Relaxed structures: P4/nmm LaCuOSe(102) on F-43m CuI(110)

1 cell of LaCuOSe(102) on 2 of CuI(110), with [010] along [1-10]; the film is strained by +4.7% and +0.5% in the plane and −1.9% along its normal. The learned potential PET-MAD placed the film on the substrate, for up to three pairs of terminations. DFT then relaxed up to 6 Å on each side of the interface, with the rest of the substrate held and the rest of the film rigid, and the same atoms of each slab alone.

The interface (32 Cu, 18 I, 14 La, 14 O and 14 Se atoms), relaxed in r2SCAN+rVV10:
92
Lattice="4.2321 0 0 0 11.9703 0 0 0 51.2" pbc="T T F"
I 2.1 1.431 6.705
I 2.1 7.417 6.705
Cu 4.214 0.667 7.896
Cu 4.214 6.653 7.896
Cu 2.138 2.717 8.887
Cu 2.138 8.703 8.887
I 0.013 4.346 9.019
I 0.013 10.332 9.019
Cu 0.006 5.941 11.02
Cu 0.006 11.926 11.02
I 2.12 1.448 11.142
I 2.12 7.434 11.142
Cu 2.116 2.993 13.216
I 0 4.489 13.216
Cu 2.116 8.978 13.216
I 0 10.474 13.216
Cu 0 0 15.332
I 2.116 1.496 15.332
Cu 0 5.985 15.332
I 2.116 7.481 15.332
Cu 2.116 2.993 17.448
I 0 4.489 17.448
Cu 2.116 8.978 17.448
I 0 10.474 17.448
I 2.114 1.271 19.415
Cu 4.227 6.187 19.425
I 2.111 7.632 19.628
Cu 4.229 11.753 19.771
Cu 2.11 2.994 21.259
I 4.225 4.432 21.348
Cu 2.11 8.954 21.932
I 4.226 10.473 22.061
I 2.104 1.761 23.491
I 2.107 6.982 23.636
Cu 4.198 4.794 23.798
Cu 4.22 0.247 24.063
O 4.214 4.504 25.648
Cu 4.207 10.618 26.16
Se 4.213 1.036 26.388
La 2.098 3.636 26.433
La 4.217 6.826 26.367
Se 2.093 9.491 26.61
O 2.099 5.873 27.118
Cu 2.094 11.929 27.286
O 4.215 7.261 28.641
Cu 4.223 1.319 28.876
Se 4.219 3.775 29.089
La 4.216 9.557 29.281
La 2.1 6.401 29.468
Se 2.104 0.215 29.72
Cu 2.107 2.685 30.059
O 2.1 8.666 30.096
Cu 4.218 4.107 31.603
O 4.217 10.063 31.578
Se 4.216 6.553 32.059
La 4.218 0.351 32.188
La 2.1 9.208 32.399
Se 2.101 3.012 32.532
Cu 2.1 5.463 32.988
O 2.102 11.472 33.009
O 4.217 0.85 34.491
Cu 4.218 6.864 34.516
Se 4.216 9.31 34.972
La 4.218 3.108 35.101
La 2.1 11.965 35.312
Se 2.101 5.769 35.446
O 2.102 2.258 35.922
Cu 2.1 8.22 35.901
O 4.217 3.607 37.404
Cu 4.218 9.622 37.43
Se 4.216 0.097 37.886
La 4.218 5.865 38.014
La 2.1 2.752 38.226
Se 2.101 8.526 38.359
O 2.102 5.016 38.836
Cu 2.1 10.977 38.814
O 4.217 6.439 40.3
Cu 4.227 0.516 40.354
Se 4.219 2.944 40.779
La 4.217 8.72 40.846
La 2.099 5.574 41.112
Se 2.108 11.392 41.243
O 2.101 7.883 41.692
Cu 2.107 1.889 41.778
Cu 4.214 3.155 43.25
O 4.217 9.236 43.19
La 4.209 11.504 43.826
Se 4.213 5.713 43.861
La 2.098 8.423 43.915
Cu 2.098 4.466 44.1
Se 2.093 2.068 44.219
O 2.104 10.627 44.525

The strained slab of P4/nmm LaCuOSe(102) alone (14 Cu, 14 La, 14 O and 14 Se atoms), relaxed in r2SCAN+rVV10:
56
Lattice="4.2321 0 0 0 11.9703 0 0 0 32" pbc="T T F"
O 4.216 4.478 6.644
Se 4.215 1.045 6.956
Cu 4.217 10.625 7.116
La 4.216 6.679 7.273
Se 2.101 9.379 7.333
La 2.098 3.585 7.354
Cu 2.101 11.95 7.948
O 2.1 5.855 7.987
Cu 4.222 1.263 9.388
O 4.216 7.203 9.498
Se 4.216 3.726 9.956
La 4.216 9.528 10.075
La 2.1 6.363 10.341
Se 2.103 0.186 10.424
Cu 2.1 2.608 10.839
O 2.1 8.653 10.899
Cu 4.218 4.121 12.391
O 4.217 10.076 12.366
Se 4.216 6.567 12.847
La 4.218 0.365 12.976
La 2.1 9.221 13.187
Se 2.101 3.026 13.32
Cu 2.1 5.476 13.776
O 2.102 11.485 13.797
O 4.217 0.863 15.279
Cu 4.218 6.878 15.304
Se 4.216 9.324 15.761
La 4.218 3.122 15.889
La 2.1 0.008 16.1
Se 2.101 5.783 16.234
O 2.102 2.272 16.71
Cu 2.1 8.233 16.689
O 4.217 3.62 18.192
Cu 4.218 9.635 18.218
Se 4.216 0.111 18.674
La 4.218 5.879 18.802
La 2.1 2.765 19.014
Se 2.101 8.54 19.147
O 2.102 5.029 19.624
Cu 2.1 10.991 19.602
Cu 4.227 0.529 21.142
O 4.217 6.452 21.088
Se 4.218 2.958 21.567
La 4.216 8.734 21.634
La 2.099 5.588 21.9
Se 2.108 11.406 22.031
O 2.101 7.897 22.48
Cu 2.107 1.902 22.566
Cu 4.214 3.169 24.038
O 4.217 9.25 23.977
Se 4.213 5.727 24.649
La 4.209 11.518 24.614
La 2.098 8.437 24.703
Cu 2.098 4.48 24.888
Se 2.093 2.082 25.007
O 2.104 10.641 25.313
